Relaxed point defects in Zr2CN (R-3m)

Each is one defect in a periodic cell, named by the atoms that it adds and removes. Nearby atoms may have rearranged, and its site needn't be the most stable one. Unless it was free, the lattice is the bulk crystal's, which may come from another functional.

Te in place of one Zr atom (C16N16TeZr31), relaxed in r2SCAN:
64
Lattice="6.576 -3.7966 -5.3725 0 7.5933 -5.3725 6.576 3.7966 5.3725" pbc="T T T"
C 6.576 3.797 -10.732
N 6.576 0.007 -8.058
N 3.294 5.691 -8.058
N 9.858 5.691 -8.058
Zr 6.576 -1.9 -6.698
Zr 1.643 6.645 -6.698
Zr 11.509 6.645 -6.698
Te 6.576 3.797 -6.411
C 4.935 -0.942 -5.373
C 8.217 -0.942 -5.373
C 6.576 1.912 -5.377
C 1.652 4.745 -5.373
C 4.944 4.739 -5.377
C 8.208 4.739 -5.377
C 11.5 4.745 -5.373
C 3.293 7.587 -5.373
C 9.859 7.587 -5.373
Zr 6.576 0.003 -4.059
Zr 3.29 5.694 -4.059
Zr 9.862 5.694 -4.059
Zr 4.891 2.824 -3.999
Zr 8.261 2.824 -3.999
Zr 6.576 5.742 -3.999
N 6.576 -1.778 -2.741
N 4.932 0.956 -2.694
N 8.219 0.956 -2.694
N 3.294 3.794 -2.694
N 6.576 3.797 -2.698
N 9.858 3.794 -2.694
N 1.748 6.584 -2.741
N 4.938 6.64 -2.694
N 8.214 6.64 -2.694
N 11.404 6.584 -2.741
Zr 4.931 -0.905 -1.361
Zr 8.221 -0.905 -1.361
Zr 1.681 4.723 -1.361
Zr 11.471 4.723 -1.361
Zr 3.327 7.573 -1.361
Zr 9.825 7.573 -1.361
Zr 3.277 1.892 -1.324
Zr 6.576 1.911 -1.32
Zr 9.875 1.892 -1.324
Zr 4.943 4.74 -1.32
Zr 8.209 4.74 -1.32
Zr 6.576 7.606 -1.324
C 6.576 -0.002 -0.005
C 4.932 2.848 0.001
C 8.22 2.848 0.001
C 3.286 5.696 -0.005
C 6.576 5.695 0.001
C 9.866 5.696 -0.005
Zr 1.639 0.946 1.336
Zr 11.513 0.946 1.336
Zr 4.928 0.959 1.324
Zr 8.224 0.959 1.324
Zr 3.295 3.789 1.324
Zr 6.576 3.797 1.342
Zr 9.857 3.789 1.324
Zr 4.942 6.642 1.324
Zr 8.21 6.642 1.324
Zr 6.576 9.497 1.336
N 6.576 1.903 2.687
N 4.936 4.743 2.687
N 8.216 4.743 2.687

Te in place of one C atom (C15N16TeZr32), relaxed in r2SCAN:
64
Lattice="6.576 -3.7966 -5.3725 0 7.5933 -5.3725 6.576 3.7966 5.3725" pbc="T T T"
Zr 6.576 -1.67 -6.84
Zr 1.842 6.53 -6.84
Zr 11.31 6.53 -6.84
Zr 4.896 0.973 -6.676
Zr 8.256 0.973 -6.676
Zr 3.291 3.753 -6.676
Zr 6.576 3.797 -6.711
Zr 9.861 3.753 -6.676
Zr 4.971 6.663 -6.676
Zr 8.181 6.663 -6.676
C 4.923 -0.934 -5.373
C 3.288 1.898 -5.373
C 6.576 1.908 -5.368
C 1.652 4.731 -5.373
C 4.941 4.741 -5.368
C 8.211 4.741 -5.368
Zr 6.576 0.008 -4.043
Zr 4.945 2.855 -4.037
Zr 8.207 2.855 -4.037
Zr 3.295 5.691 -4.043
Zr 6.576 5.68 -4.037
Zr 9.857 5.691 -4.043
N 3.288 -1.898 -2.686
N 6.576 -1.884 -2.677
N 1.656 0.956 -2.696
N 4.94 0.963 -2.686
N 8.212 0.963 -2.686
N 11.496 0.956 -2.696
N 0 3.797 -2.686
N 3.304 3.797 -2.686
N 6.576 3.797 -2.686
N 9.848 3.797 -2.686
N 1.656 6.637 -2.677
N 4.94 6.63 -2.686
N 8.212 6.63 -2.686
N 11.496 6.637 -2.677
N 6.576 9.478 -2.696
Zr 3.295 1.902 -1.33
Zr 6.576 1.913 -1.336
Zr 9.857 1.902 -1.33
Zr 4.945 4.738 -1.336
Zr 8.207 4.738 -1.336
Zr 6.576 7.586 -1.33
Te 0 0 0
C 3.305 0 0
C 6.576 0 0
C 9.847 0 0
C 1.652 2.862 0
C 4.941 2.852 -0.004
C 8.211 2.852 -0.004
C 3.288 5.695 0
C 6.576 5.685 -0.004
C 4.923 8.528 0
Zr 4.971 0.93 1.303
Zr 8.181 0.93 1.303
Zr 3.291 3.84 1.303
Zr 6.576 3.797 1.338
Zr 9.861 3.84 1.303
Zr 4.896 6.62 1.303
Zr 8.256 6.62 1.303
Zr 1.842 1.063 1.467
Zr 11.31 1.063 1.467
Zr 6.576 9.263 1.467
N 3.288 1.898 2.686

Te in place of one N atom (C16N15TeZr32), relaxed in r2SCAN:
64
Lattice="6.576 -3.7966 -5.3725 0 7.5933 -5.3725 6.576 3.7966 5.3725" pbc="T T T"
N 4.94 2.852 -8.071
Zr 6.58 -1.907 -6.691
Zr 4.963 0.934 -6.724
Zr 8.196 0.933 -6.725
Zr 3.291 3.831 -6.724
Zr 6.58 3.799 -6.713
Zr 9.869 3.832 -6.724
Zr 4.906 6.631 -6.725
Zr 8.253 6.631 -6.725
Zr 1.638 6.652 -6.691
Zr 11.522 6.652 -6.691
C 4.941 -0.955 -5.371
C 3.293 1.901 -5.371
C 6.58 1.884 -5.4
C 1.643 4.756 -5.371
C 4.922 4.756 -5.4
C 8.238 4.756 -5.401
Zr 4.779 2.759 -4.175
Zr 8.381 2.758 -4.178
Zr 6.579 5.879 -4.178
Zr 6.58 0.001 -4.046
Zr 3.291 5.698 -4.046
Zr 9.869 5.698 -4.046
N 3.292 -1.896 -2.685
N 6.58 -1.902 -2.699
N 1.643 0.949 -2.671
N 4.916 0.918 -2.685
N 8.243 0.918 -2.685
N 11.516 0.949 -2.671
N 0.004 3.799 -2.685
N 3.253 3.798 -2.685
Te 6.581 3.8 -2.685
N 9.907 3.798 -2.685
N 1.643 6.649 -2.699
N 4.916 6.679 -2.685
N 8.243 6.68 -2.685
N 6.58 9.499 -2.671
Zr 3.291 1.9 -1.324
Zr 9.869 1.9 -1.324
Zr 6.581 7.596 -1.324
Zr 6.579 1.719 -1.193
Zr 4.778 4.838 -1.194
Zr 8.382 4.839 -1.192
C 0.004 0.002 0.001
C 3.282 0.002 0.001
C 6.581 0.003 0.002
C 9.877 0.002 0.001
C 1.643 2.841 0.001
C 4.922 2.842 0.03
C 8.238 2.842 0.03
C 3.293 5.698 0.002
C 6.58 5.713 0.03
C 4.941 8.553 0.001
Zr 1.638 0.946 1.322
Zr 11.522 0.946 1.322
Zr 6.58 3.799 1.343
Zr 6.58 9.505 1.322
Zr 4.906 0.967 1.355
Zr 8.253 0.967 1.354
Zr 3.29 3.766 1.355
Zr 9.87 3.766 1.355
Zr 4.964 6.664 1.354
Zr 8.197 6.664 1.355
N 3.292 1.901 2.688
